Relaxed structures: amorphous SiO2/HfO2 with an oxide layer of 75% Zr and 25% V

Each slab has the added oxide between SiO2 below and HfO2 above. Learned potentials melted, quenched and relaxed it. DFT then relaxed only its middle, for up to 12 steps.

A slab (Hf24O113Si24V2Zr6), relaxed in r2SCAN:
169
Lattice="10.5 0 0 0 10.5 0 0 0 30" pbc="T T F"
O 7.487 4.775 5.454
O 4.785 4.361 5.563
O 6.222 2.207 5.726
O 2.153 3.563 5.923
O 9.976 4.324 5.887
O 9.567 6.902 5.919
Si 6.265 3.812 6.012
O 1.538 8.068 6.139
O 0.274 1.742 6.213
Si 8.825 5.439 6.216
O 9.984 9.557 6.308
O 6.051 10.086 6.286
O 8.296 1.01 6.379
Si 3.409 4.463 6.446
Si 0.625 3.317 6.457
O 2.889 5.972 6.467
O 4.306 8.141 6.543
Si 6.728 1.001 6.71
Si 10.488 8.053 6.657
Si 9.77 0.587 6.8
Si 2.859 7.511 6.907
Si 5.507 8.925 7.289
O 6.395 3.799 7.632
O 8.242 5.737 7.703
O 6.797 7.999 7.727
O 0.604 3.731 8.011
O 3.838 4.085 7.98
O 6.477 1.127 8.337
O 0.049 7.833 8.308
O 9.853 0.628 8.407
Si 7.15 6.618 8.52
O 2.609 7.785 8.491
Si 5.287 4.387 8.642
O 4.895 9.647 8.607
O 5.663 5.964 8.708
Si 1.288 8.222 9.294
Si 5.905 0.112 9.478
Si 0.375 3.359 9.568
O 1.313 9.814 9.572
Si 0.258 0.512 9.729
O 9.265 3.267 9.824
O 1.052 1.91 9.895
O 7.687 6.818 10.034
O 5.112 3.908 10.175
O 7.254 10.098 10.261
O 4.925 0.446 10.73
O 0.942 4.389 10.694
O 1.383 7.472 10.716
O 9.753 0.242 10.957
O 3.808 8.481 11.061
O 3.287 5.742 11.204
Si 8.61 3.277 11.319
Si 8.195 0.355 11.371
O 7.741 1.922 11.479
O 7.805 4.644 11.543
Si 4.61 4.808 11.46
Si 7.251 6.158 11.459
Si 2.797 7.262 11.496
O 5.675 5.995 11.687
Si 4.377 9.825 11.773
Si 0.571 4.324 12.296
O 9.815 3.295 12.408
O 7.659 7.162 12.639
O 4.465 3.783 12.692
O 3.356 0.113 12.76
O 0.124 5.833 12.803
O 8.08 10.175 12.834
O 5.443 9.346 12.961
O 2.539 7.501 13.071
O 1.736 3.778 13.252
Zr 7.437 8.672 13.845
Zr 3.318 2.917 14.064
V 10.333 6.473 14.434
Zr 4.209 10.186 14.518
Si 2.976 7.247 14.606
O 9.277 7.844 14.584
O 4.358 6.402 14.677
O 2.365 1.18 14.944
O 4.903 1.548 14.924
O 9.677 5.256 15.192
O 1.623 6.436 15.183
O 3.191 8.674 15.345
O 6.128 9.147 15.464
O 3.613 3.927 15.764
Zr 5.136 5.536 16.316
Si 1.772 1.568 16.413
O 1.211 3.101 16.389
O 6.149 3.854 16.497
Hf 5.204 2.202 16.81
Zr 1.746 4.927 16.832
O 0.576 0.698 17.021
O 6.535 6.834 17.143
O 6.476 0.727 17.264
O 3.435 6.111 17.256
O 3.171 1.457 17.362
O 0.149 6.112 17.483
Zr 6.163 8.919 17.504
O 10.199 8.864 18.292
V 10.405 7.251 18.717
O 2.115 4.578 18.822
O 7.661 9.424 18.751
Hf 0.033 0.455 18.908
O 5.134 2.163 18.946
O 8.035 4.433 18.883
O 5.096 7.573 18.943
O 5.125 4.925 19.035
O 5.012 10.078 19.027
O 1.705 7.261 19.139
O 1.89 9.988 19.13
Hf 6.898 6.037 19.249
O 8.681 7.001 19.173
Hf 6.871 0.882 19.337
Hf 3.312 0.924 19.44
O 8.831 1.62 19.372
Hf 3.468 6.213 19.353
O 1.286 1.911 19.563
Hf 8.506 3.475 20.471
Hf 1.714 3.607 20.55
Hf 5.152 3.531 20.571
Hf 8.55 8.602 20.573
Hf 1.67 8.69 20.641
Hf 5.126 8.759 20.643
O 10.396 7.57 20.685
O 6.795 2.326 20.803
O 3.438 2.397 20.811
O 6.833 7.524 20.806
O 10.354 4.311 20.922
O 3.439 7.607 20.892
O 10.286 10.088 20.89
O 3.378 4.918 21.033
O 6.872 10.123 21.035
O 6.856 4.863 21.06
O 3.443 10.153 21.1
O 1.619 3.692 22.708
O 5.121 3.689 22.706
O 8.616 3.691 22.705
O 1.623 8.942 22.712
O 5.117 8.94 22.706
O 8.618 8.94 22.708
O 1.619 0.97 22.904
O 5.117 0.968 22.905
O 8.618 0.967 22.902
O 1.62 6.22 22.902
O 5.119 6.217 22.9
O 8.62 6.219 22.902
Hf 3.369 5.105 23.188
Hf 6.868 5.105 23.189
Hf 10.368 5.107 23.19
Hf 3.368 10.355 23.194
Hf 6.867 10.355 23.19
Hf 10.369 10.357 23.193
Hf 1.619 2.443 24.292
Hf 5.118 2.443 24.293
Hf 8.617 2.443 24.29
Hf 1.621 7.691 24.294
Hf 5.119 7.692 24.29
Hf 8.619 7.692 24.293
O 3.367 1.296 24.719
O 6.869 1.297 24.715
O 10.368 1.298 24.717
O 3.37 3.738 24.664
O 6.869 3.74 24.666
O 10.366 3.739 24.663
O 3.37 6.544 24.715
O 6.869 6.546 24.714
O 10.37 6.546 24.717
O 3.372 8.987 24.67
O 6.866 8.989 24.665
O 10.368 8.988 24.668

A slab (Hf24O113Si24V2Zr6), relaxed in r2SCAN:
169
Lattice="10.5 0 0 0 10.5 0 0 0 30" pbc="T T F"
O 8.751 1.072 5.493
O 0.899 1.515 5.61
O 9.747 3.645 5.701
O 7.981 8.925 5.771
O 6.188 0.344 5.971
O 3.649 1.097 6.025
O 9.071 6.394 5.977
Si 9.928 2.061 6.081
Si 7.746 10.481 6.21
O 7.373 4.471 6.349
Si 8.949 4.845 6.482
Si 2.13 1.106 6.608
Si 8.864 7.868 6.652
O 10.311 8.581 6.731
Si 5.07 1.144 6.823
O 5.533 2.681 6.989
O 1.906 10.106 7.185
Si 6.373 3.944 7.5
O 9.815 1.931 7.71
O 2.064 2.247 7.742
O 8.029 0.079 7.816
O 5.334 5.141 7.841
Si 0.784 9.171 7.868
O 9.45 4.824 8.039
O 8.181 7.773 8.137
O 4.922 0.519 8.323
Si 9.256 0.728 8.649
O 1.421 7.861 8.554
O 7.304 3.575 8.794
O 10.433 10.126 8.88
O 3.167 4.187 8.99
Si 4.35 5.271 9.109
Si 2.384 2.801 9.205
O 3.718 6.763 9.189
Si 8.515 4.5 9.324
O 3.363 9.424 9.549
Si 2.717 7.947 9.584
Si 4.114 0.34 9.696
O 7.752 5.832 9.729
Si 8.001 7.394 9.678
O 3.131 1.601 9.981
O 1.042 3.144 9.979
O 8.752 1.124 10.152
O 5.012 4.911 10.535
O 9.329 7.847 10.493
O 9.323 4.06 10.63
O 6.768 7.858 10.652
O 5.14 0.406 10.912
Si 0.39 4.145 11.04
O 0.938 5.669 11.004
O 2.335 7.79 11.136
Si 8.643 0.847 11.773
Si 1.48 6.79 12.044
Si 9.404 8.345 12.03
O 5.675 2.861 12.057
Si 5.415 4.488 12.051
Si 6.687 7.144 12.141
O 9.365 9.929 12.099
Si 5.613 1.238 12.22
O 6.696 5.525 12.288
O 7.141 0.722 12.352
O 0.759 3.687 12.514
O 9.317 2.003 12.65
O 0.246 7.71 12.669
O 8.135 7.653 12.884
O 5.458 7.794 12.913
O 4.379 4.806 13.212
O 4.663 0.637 13.428
Si 0.137 2.511 13.449
O 2.172 6.384 13.43
O 1.162 1.283 13.514
O 2.699 9.21 14.247
Zr 4.838 9.098 14.252
Hf 2.726 0.892 14.645
O 10.304 3.318 14.807
O 3.062 2.804 14.87
O 10.307 9.133 14.885
Zr 3.452 4.696 14.992
Hf 1.391 7.589 14.957
O 6.773 9.326 15.079
O 10.078 6.541 15.226
Zr 8.241 7.506 15.277
O 7.435 5.834 15.703
O 1.967 5.9 15.905
O 4.353 8.022 15.929
O 4.229 0.081 16.009
O 6.789 2.201 16.038
O 1.313 0.539 16.129
Zr 0.051 4.652 16.237
O 4.92 4.611 16.258
V 0.06 9.932 16.347
O 9.097 0.331 16.511
Zr 7.08 0.348 16.604
Zr 6.779 4.11 16.701
O 8.57 8.297 17.029
O 1.06 8.507 17.027
Si 4.318 9.28 16.967
O 1.481 3.648 17.136
O 8.989 3.875 17.298
O 5.792 9.424 17.691
O 3.451 8.896 18.283
O 7.377 1.085 18.564
O 0.026 1.281 18.687
O 3.228 1.389 18.652
O 6.846 3.808 18.701
O 10.438 6.435 18.667
O 6.837 6.557 18.731
Hf 1.66 2.597 18.754
Hf 8.663 7.7 18.92
Hf 8.713 2.76 19.04
Hf 1.611 7.918 19.038
O 3.519 6.606 19.171
Hf 5.326 7.953 19.264
O 10.173 8.948 19.426
O 0.05 3.593 19.558
O 7.337 8.913 19.798
O 2.399 4.247 19.985
Hf 0.104 0.184 20.343
Hf 6.781 0.269 20.333
Hf 3.482 0.374 20.294
Hf 6.82 5.212 20.282
O 1.894 9.495 20.256
O 4.89 4.393 20.408
Hf 10.347 5.352 20.395
O 5.01 9.527 20.413
V 3.533 5.371 20.463
O 8.489 4.115 20.571
O 8.685 6.61 20.748
O 8.711 1.231 20.759
O 1.682 1.503 20.814
O 5.205 1.481 20.829
O 1.526 6.676 20.788
O 5.342 6.778 20.896
O 3.428 0.278 22.459
O 6.932 0.276 22.46
O 10.427 0.283 22.461
O 3.426 5.526 22.464
O 6.928 5.527 22.462
O 10.434 5.533 22.466
O 3.429 2.804 22.656
O 6.931 2.803 22.655
O 10.43 2.811 22.652
O 3.429 8.053 22.658
O 6.931 8.053 22.656
O 10.431 8.059 22.655
Hf 1.677 1.692 22.942
Hf 5.179 1.69 22.943
Hf 8.681 1.691 22.945
Hf 5.179 6.939 22.947
Hf 8.681 6.942 22.946
Hf 1.679 6.94 22.95
Hf 3.429 4.275 24.047
Hf 6.93 4.275 24.045
Hf 10.431 4.277 24.047
Hf 3.43 9.526 24.044
Hf 6.931 9.526 24.045
Hf 10.431 9.529 24.045
O 1.678 0.321 24.414
O 5.179 0.319 24.416
O 8.678 0.319 24.42
O 1.68 5.57 24.426
O 5.178 5.568 24.419
O 8.677 5.569 24.417
O 1.678 3.127 24.471
O 5.18 3.127 24.47
O 8.682 3.127 24.473
O 1.68 8.38 24.474
O 5.18 8.378 24.47
O 8.681 8.378 24.473

A slab (Hf24O113Si24V2Zr6), relaxed in r2SCAN:
169
Lattice="10.5 0 0 0 10.5 0 0 0 30" pbc="T T F"
O 8.5 3.417 5.192
O 6.526 1.433 5.71
Si 7.221 2.867 6.112
O 3.839 0.305 6.28
O 5.876 3.805 6.324
Si 9.366 3.855 6.581
Si 5.399 0.698 6.676
O 9.153 5.465 6.734
O 0.466 3.497 6.801
O 6.089 9.77 6.944
O 1.533 9.385 7.131
Si 2.679 0.043 7.428
O 3.312 3.668 7.425
O 8.234 2.994 7.464
O 7.688 7.738 7.522
Si 4.943 3.433 7.635
O 1.906 1.447 7.66
Si 1.785 3.06 7.726
O 5.182 1.82 7.867
Si 8.811 6.591 7.855
O 10.291 7.312 8.047
Si 6.584 8.789 8.112
Si 1.046 8.331 8.31
O 5.242 8.067 8.734
O 5.672 4.279 8.815
O 2.461 7.602 8.753
O 3.459 9.999 8.774
O 8.081 5.749 9.052
O 1.367 3.552 9.223
O 7.314 9.8 9.161
Si 3.756 8.474 9.305
O 0.505 9.265 9.524
Si 7.046 4.631 9.632
O 7.845 3.262 10.069
Si 7.162 10.419 10.638
O 5.87 0.92 10.736
Si 0.728 3.506 10.712
O 3.946 8.566 10.899
O 9.95 4.488 11.037
O 0.182 2.029 11.051
Si 0.148 8.726 11.075
O 9.127 8.211 11.185
O 8.494 0.544 11.261
O 7.172 5.175 11.261
Si 8.429 4.037 11.403
O 1.945 4.048 11.598
O 6.609 9.132 11.576
O 3.632 2.119 11.886
O 1.046 7.566 11.87
O 0.416 10.082 11.89
Si 9.974 0.882 11.956
Si 4.997 1.296 12.069
Si 5.017 8.887 12.067
Si 3.105 3.519 12.572
O 4.329 4.563 12.708
O 8.33 3.28 12.8
O 4.654 10.331 12.75
O 5.211 7.563 12.918
Zr 8.08 7.993 12.934
O 5.92 2.234 12.973
Si 0.681 6.88 13.317
O 9.588 6.486 13.369
O 9.823 1.253 13.486
Si 7.109 2.872 13.83
O 1.667 5.688 13.809
Zr 5.356 5.807 13.864
O 2.386 3.245 14.025
O 8.946 9.232 14.006
O 7.269 6.793 14.437
O 6.804 4.343 14.464
O 0.861 7.962 14.554
O 6.473 9.418 14.724
Si 1.479 4.38 14.816
O 10.377 4.337 14.948
O 7.455 1.815 14.957
Zr 8.912 0.513 15.111
O 3.682 9.209 15.062
Hf 8.696 5.37 15.23
O 3.953 5.882 15.218
V 4.938 10.121 15.373
O 4.484 1.341 15.503
O 9.995 1.78 16.174
O 9.184 7.247 16.199
V 0.423 7.849 16.23
O 2.093 4.128 16.359
Hf 7.157 8.324 16.354
O 5.825 6.832 16.629
Si 4.56 5.857 16.714
O 1.029 9.296 16.831
O 8.503 9.819 16.836
Zr 3.627 2.492 16.867
O 1.289 6.593 16.912
O 4.959 4.258 16.985
O 8.476 4.645 16.963
O 5.479 9.635 16.977
O 1.927 1.405 17.195
Si 0.401 1.809 17.443
O 3.682 6.114 18.087
Hf 1.674 5.007 18.304
O 4.193 1.288 18.407
O 0.296 3.124 18.445
O 10.357 0.672 18.544
O 7.078 8.474 18.599
O 3.229 3.606 18.823
O 10.34 5.623 18.844
O 6.865 5.799 18.839
O 3.39 8.956 18.812
O 6.983 0.533 18.851
O 6.886 3.287 18.939
O 10.354 8.524 18.89
Hf 1.536 9.733 18.869
Hf 8.518 4.664 18.953
Hf 8.652 9.869 19.006
Hf 5.228 10.049 19.023
Zr 5.239 4.58 19.138
O 1.893 6.173 20.029
O 1.814 0.814 20.126
Hf 3.46 7.433 20.243
Hf 6.982 1.889 20.347
Hf 0.02 2.068 20.342
Hf 3.416 2.108 20.285
Hf 10.439 7.1 20.305
Zr 6.937 7.253 20.277
O 8.811 0.836 20.51
O 5.012 6.144 20.455
O 8.65 6.115 20.543
O 5.146 0.853 20.627
O 8.86 3.37 20.638
O 1.651 8.618 20.714
O 8.598 8.65 20.733
O 5.244 8.681 20.659
O 1.641 3.278 20.833
O 5.108 3.383 20.774
O 3.436 2.231 22.41
O 6.932 2.235 22.413
O 10.438 2.239 22.408
O 3.437 7.483 22.401
O 6.937 7.487 22.405
O 10.436 7.488 22.409
O 3.436 4.757 22.597
O 6.938 4.762 22.6
O 10.435 4.766 22.606
O 3.438 10.01 22.603
O 6.939 10.014 22.598
O 10.438 10.015 22.595
Hf 1.684 3.647 22.892
Hf 5.187 3.642 22.891
Hf 8.688 3.649 22.893
Hf 1.687 8.897 22.887
Hf 5.189 8.896 22.887
Hf 8.688 8.898 22.888
Hf 3.438 0.98 23.994
Hf 6.938 0.98 23.993
Hf 10.439 0.982 23.99
Hf 3.438 6.23 23.985
Hf 6.938 6.233 23.988
Hf 10.438 6.236 23.994
O 1.683 2.274 24.366
O 5.183 2.275 24.37
O 8.689 2.274 24.364
O 1.689 5.085 24.417
O 5.187 5.084 24.411
O 8.685 5.085 24.422
O 1.689 7.526 24.36
O 5.186 7.525 24.359
O 8.687 7.527 24.361
O 1.686 10.332 24.416
O 5.19 10.333 24.415
O 8.688 10.332 24.416

A slab (Hf24O113Si24V2Zr6), relaxed in r2SCAN:
169
Lattice="10.5 0 0 0 10.5 0 0 0 29" pbc="T T F"
O 1.021 2.878 5.136
O 8.848 3.365 5.116
O 9.662 0.844 5.266
O 3.728 3.622 5.301
O 1.872 5.429 5.323
O 8.555 5.945 5.346
O 8.934 8.699 5.263
O 5.6 1.878 5.604
O 6.349 4.383 5.598
Si 10.038 2.383 5.656
Si 2.183 3.877 5.731
Si 7.954 4.515 5.862
Si 5.149 3.364 6.05
O 3.03 7.819 5.95
Si 8.817 10.15 5.998
Si 9.135 7.288 6.065
O 4.617 9.996 6.119
O 7.244 10.468 6.115
O 0.26 7.228 6.242
Si 1.817 6.752 6.278
Si 5.798 0.552 6.495
Si 4.233 8.568 6.785
O 5.679 7.827 6.98
O 10.024 2.492 7.284
O 2.139 3.711 7.352
O 8.223 7.359 7.424
O 8.171 4.303 7.478
O 9.385 9.998 7.499
O 4.959 3.397 7.677
O 2.187 6.271 7.789
O 5.723 0.973 8.077
Si 6.803 7.678 8.149
Si 9.48 3.697 8.226
O 0.044 4.913 8.328
O 3.749 8.803 8.299
O 1.15 9.013 8.297
Si 1.66 4.864 8.385
Si 5.197 2.309 8.845
Si 10.202 9.527 8.781
O 6.41 6.469 9.135
O 6.969 9.005 9.082
Si 2.466 8.757 9.281
O 9.125 3.156 9.702
O 9.392 8.389 9.694
O 3.931 2.017 9.819
O 6.316 2.971 9.796
O 2.451 4.869 9.8
O 10.337 0.221 9.865
O 2.164 7.437 10.16
Si 7.95 8.747 10.348
O 2.809 9.88 10.385
Si 6.06 6.493 10.714
Si 2.858 6.13 10.812
O 4.459 6.545 10.888
Si 9.111 3.097 11.327
Si 6.302 3.558 11.302
O 7.111 7.691 11.314
O 8.255 10.031 11.347
Si 9.859 0.207 11.418
Si 3.637 2.268 11.416
O 6.567 5.144 11.385
O 2.224 2.937 11.702
O 5.218 9.532 11.689
Si 3.64 9.864 11.792
O 9.791 1.735 11.867
O 9.961 4.313 11.928
O 7.63 2.959 11.974
O 4.891 3.171 11.982
O 2.309 5.707 12.246
O 3.601 0.913 12.297
O 0.257 9.939 12.457
Zr 1.183 4.133 12.854
O 2.883 8.975 12.898
Zr 6.702 9.6 13.07
O 6.659 0.963 13.939
O 8.408 9.149 13.978
Zr 1.404 9.591 14.089
O 5.845 8.356 14.32
O 1.044 2.848 14.523
O 0.793 5.461 14.499
O 6.282 5.683 14.803
O 0.395 8.184 14.981
O 8.707 2.465 15.209
O 3.381 4.506 15.202
V 7.241 1.646 15.383
Si 6.228 7.206 15.368
O 0.047 0.222 15.496
O 2.819 9.655 15.614
V 1.803 5.033 15.73
Zr 9.257 9.003 15.69
O 6.117 2.872 15.922
Hf 0.088 2.127 16.057
Hf 5.205 4.704 16.12
O 7.648 7.482 16.176
O 7.706 0.232 16.347
O 4.916 7.008 16.382
O 2.006 6.425 16.646
Zr 3.101 8.129 16.716
O 1.113 3.932 16.946
O 6.535 5.147 17.758
O 1.307 1.592 17.87
O 9.282 2.142 17.903
O 3.968 4.741 17.871
O 9.239 8.78 17.939
O 1.545 8.886 18
O 4.105 9.19 18.085
O 3.856 1.74 18.182
O 9.059 5.267 18.166
O 6.735 1.798 18.3
Hf 7.786 6.992 18.279
O 6.708 8.763 18.284
Zr 2.594 3.327 18.387
Hf 2.562 0.05 18.547
Hf 7.759 3.575 18.506
Hf 7.675 10.487 18.479
Hf 0.111 8.635 19.51
Hf 10.394 1.772 19.597
Hf 5.013 5.31 19.608
O 1.025 6.862 19.593
Hf 5.225 1.783 19.711
O 1.016 3.585 19.665
Hf 10.371 5.332 19.698
O 6.362 6.835 19.714
Hf 5.205 8.661 19.694
O 1.029 0.031 19.891
O 6.265 3.644 19.891
O 6.246 0.011 19.957
O 9.004 0.175 19.982
O 9.02 7.112 20.021
O 3.715 3.532 20.133
O 8.98 3.47 20.121
O 3.895 7.017 20.086
O 3.74 0.072 20.179
O 10.159 1.793 21.749
O 4.912 1.796 21.768
O 4.91 5.294 21.767
O 10.159 5.288 21.752
O 4.912 8.79 21.767
O 10.16 8.793 21.75
O 7.63 5.29 21.946
O 7.631 8.789 21.943
O 2.384 1.792 21.955
O 7.631 1.789 21.952
O 2.385 5.288 21.958
O 2.386 8.793 21.957
Hf 3.5 0.043 22.25
Hf 8.748 0.039 22.229
Hf 8.748 3.54 22.23
Hf 8.75 7.04 22.23
Hf 3.502 3.54 22.253
Hf 3.503 7.041 22.251
Hf 0.907 1.79 23.338
Hf 6.167 1.788 23.35
Hf 0.911 5.287 23.34
Hf 6.167 5.289 23.347
Hf 0.911 8.791 23.338
Hf 6.169 8.787 23.345
O 4.871 0.043 23.722
O 10.115 0.045 23.704
O 4.873 3.544 23.727
O 10.117 3.539 23.705
O 4.871 7.041 23.727
O 10.118 7.041 23.705
O 2.057 0.04 23.771
O 7.315 0.034 23.764
O 2.059 3.537 23.775
O 7.315 3.541 23.763
O 2.058 7.04 23.767
O 7.316 7.04 23.761

A slab (Hf24O113Si24V2Zr6), relaxed in r2SCAN:
169
Lattice="10.5 0 0 0 10.5 0 0 0 30" pbc="T T F"
O 0.058 4.29 5.489
O 0.013 8.662 5.481
O 9.067 2.102 5.598
O 8.322 10.027 5.56
O 1.52 6.485 5.732
O 8.272 7.332 5.755
O 2.578 8.879 5.821
O 6.614 1.457 5.879
O 2.605 4.09 5.854
O 8.034 4.657 5.951
Si 9.034 8.709 6.131
Si 8.101 0.973 6.234
Si 9.26 3.594 6.158
Si 1.323 4.971 6.229
Si 1.286 8.006 6.209
O 4.821 10.1 6.244
O 4.25 2.17 6.338
O 4.728 7.453 6.375
Si 5.319 1.043 6.734
O 4.949 4.838 6.677
Si 3.943 8.838 6.671
Si 3.852 3.66 6.766
Si 8.076 6.075 6.758
Si 5.199 6.271 7.381
O 6.773 6.34 7.642
O 9.481 3.463 7.775
O 9.29 6.03 7.84
O 1.049 8.034 7.822
O 9.126 8.83 7.755
O 8.233 0.871 7.857
O 1.112 4.947 7.857
O 5.707 0.946 8.325
O 3.523 3.583 8.327
O 3.565 8.89 8.25
Si 10.117 4.784 8.479
O 4.507 6.543 8.829
Si 10.39 8.672 8.758
Si 7.152 0.854 9.076
O 1.491 1.993 9.103
O 0.291 10.141 9.273
Si 2.753 2.922 9.517
Si 3.992 7.93 9.53
O 7.294 9.928 9.795
O 10.166 4.775 10.044
Si 0.745 0.927 10.099
O 10.093 7.747 10.058
O 7.447 1.967 10.229
O 3.779 2.058 10.418
O 5.206 8.52 10.409
O 2.191 4.109 10.458
O 2.773 7.681 10.644
O 9.972 1.623 10.829
Si 6.649 9.006 10.971
O 7.684 7.754 11.124
O 1.869 0.497 11.186
Si 8.54 2.087 11.444
Si 9.25 7.667 11.444
Si 9.871 4.724 11.589
Si 3.144 1.346 11.749
O 8.671 3.692 11.819
Si 2.301 4.037 12.051
O 9.471 6.182 12.147
O 3.527 5.01 12.407
V 2.54 7.744 12.45
O 6.613 9.753 12.367
O 4.272 0.574 12.504
O 0.714 4.369 12.509
O 9.845 8.759 12.46
O 2.536 2.573 12.662
O 8.076 1.49 12.837
O 4.082 7.414 13.137
O 1.896 9.206 13.066
O 1.514 6.683 13.219
O 6.079 5.58 13.322
Si 4.513 5.8 13.43
Zr 6.001 0.822 13.488
Si 0.304 9.509 13.548
O 0.046 0.566 13.559
O 5.979 2.794 13.948
Zr 7.125 4.244 14.47
O 9.311 3.728 14.573
Zr 0.146 5.351 14.569
Hf 9.506 1.688 14.85
O 3.945 5.468 14.889
O 0.11 8.902 15.013
O 5.142 0.067 15.057
O 9.333 6.514 15.278
O 7.846 1.307 15.829
O 1.228 5.105 16.12
O 0.297 1.294 16.231
O 6.737 4.656 16.263
O 5.299 8.084 16.342
O 2.749 8.304 16.385
Zr 3.925 6.628 16.468
Hf 4.149 9.813 16.503
Zr 9.659 8.081 16.554
O 7.939 8.923 16.634
O 3.154 1.289 16.743
O 5.663 2.682 17.641
O 3.285 4.059 17.581
Zr 7.233 1.249 17.746
Hf 1.359 0.886 17.826
V 3.957 2.528 17.789
O 5.676 10.266 17.81
Hf 6.654 7.981 17.921
O 0.354 9.523 17.91
O 5.291 6.189 17.996
O 7.911 6.349 18.049
O 0.22 6.874 18.052
Hf 1.343 4.859 18.163
O 2.763 6.493 18.165
O 0.944 2.822 18.29
O 8.078 3.101 18.334
Hf 6.747 4.637 18.374
O 3.021 9.866 18.503
O 9.028 0.863 18.627
Hf 1.792 8.21 18.721
O 10.118 4.702 19.244
O 8.357 8.505 19.154
O 3.622 1.84 19.264
Hf 9.726 2.698 19.495
O 5.324 8.268 19.487
Hf 9.222 6.557 19.722
Hf 4.13 6.174 19.775
Hf 9.663 9.859 19.823
Hf 4.826 10.223 19.792
O 6.413 0.98 19.92
O 5.357 4.586 19.945
O 0.738 0.803 19.959
O 2.402 4.961 20.078
O 0.317 8.262 20.242
O 7.747 5.138 20.283
O 2.759 7.704 20.472
O 8.524 2.321 21.125
O 3.48 0.088 21.322
O 0.478 2.925 21.31
O 0.13 6.098 21.46
O 8.441 7.223 21.521
O 5.025 6.437 21.637
O 8.613 10.054 21.577
O 5.929 9.811 21.718
Hf 1.818 1.261 21.918
Hf 1.532 4.606 21.883
Hf 6.516 4.919 21.904
Hf 6.958 1.157 21.986
O 5.821 2.997 22.059
Hf 1.424 7.868 22.14
O 0.966 9.836 22.255
O 2.845 3.157 22.41
Hf 7.096 8.34 22.666
Hf 9.516 2.842 22.828
O 2.46 6.063 22.889
O 8.149 4.337 22.95
Hf 9.305 6.15 23.046
Hf 4.304 9.977 23.121
O 3.007 8.39 23.347
Hf 9.689 10.12 23.287
O 0.337 1.392 23.439
O 7.026 6.413 23.352
O 8.338 1.298 23.494
Hf 4.431 2.747 23.491
O 0.112 4.53 23.471
Hf 4.314 6.65 23.452
O 10.388 7.81 23.532
O 5.622 1.058 23.612
O 3.109 1.039 23.651
O 5.393 8.363 23.885
O 4.762 4.697 23.966
O 8.155 9.098 24.059
